Relaxed crystal structures

UPt3 (P63/mmc), relaxed in PBE:
{"group": "P6_3/mmc", "cell": {"a": 5.767, "c": 5.006}, "sites": [["U", "2c", "1/3", "2/3", 0.25], ["Pt", "6h", 0.8352, 0.6704, 0.25]]}

URhGa5 (P4/mmm), relaxed in PBE:
{"group": "P4/mmm", "cell": {"a": 4.324, "c": 6.783}, "sites": [["U", "1a", 0, 0, 0], ["Rh", "1b", 0, 0, 0.5], ["Ga", "1c", 0.5, 0.5, 0], ["Ga", "4i", 0, 0.5, 0.2982]]}

ThURh6 (Fm-3m), relaxed in PBE:
{"group": "Fm-3m", "cell": {"a": 8.137}, "sites": [["U", "4a", 0, 0, 0], ["Th", "4b", 0.5, 0.5, 0.5], ["Rh", "24d", 0, 0.25, 0.25]]}

UAs2 (P4/nmm), relaxed in PBE:
{"group": "P4/nmm", "origin": 1, "cell": {"a": 3.967, "c": 8.075}, "sites": [["U", "2c", 0, 0.5, 0.284], ["As", "2a", 0, 0, 0], ["As", "2c", 0, 0.5, 0.6435]]}

Ba3UAs4 (I-43m), relaxed in PBE:
{"group": "I-43m", "cell": {"a": 8.004}, "sites": [["U", "2a", 0, 0, 0], ["Ba", "6b", 0, 0.5, 0.5], ["As", "8c", 0.2003, 0.2003, 0.2003]]}

La3URu4 (I-43m), relaxed in PBE:
{"group": "I-43m", "cell": {"a": 7.077}, "sites": [["U", "2a", 0, 0, 0], ["La", "6b", 0, 0.5, 0.5], ["Ru", "8c", 0.2084, 0.2084, 0.2084]]}

Y3URu4 (I-43m), relaxed in PBE:
{"group": "I-43m", "cell": {"a": 6.792}, "sites": [["U", "2a", 0, 0, 0], ["Y", "6b", 0, 0.5, 0.5], ["Ru", "8c", 0.2346, 0.2346, 0.2346]]}

Y2ThURu4 (I-42m), relaxed in PBE:
{"group": "I-42m", "cell": {"a": 6.821, "c": 7.005}, "sites": [["U", "2a", 0, 0, 0], ["Th", "2b", 0, 0, 0.5], ["Y", "4c", 0, 0.5, 0], ["Ru", "8i", 0.225, 0.225, 0.2334]]}

Y3UOs4 (Im-3m), relaxed in PBE:
{"group": "Im-3m", "cell": {"a": 6.802}, "sites": [["Y", "6b", 0, 0.5, 0.5], ["U", "2a", 0, 0, 0], ["Os", "8c", 0.25, 0.25, 0.25]]}

YURh6B2 (Fm-3m), relaxed in PBE:
{"group": "Fm-3m", "cell": {"a": 8.408}, "sites": [["U", "4a", 0, 0, 0], ["Y", "4b", 0.5, 0.5, 0.5], ["Rh", "24d", 0, 0.25, 0.25], ["B", "8c", 0.25, 0.25, 0.25]]}
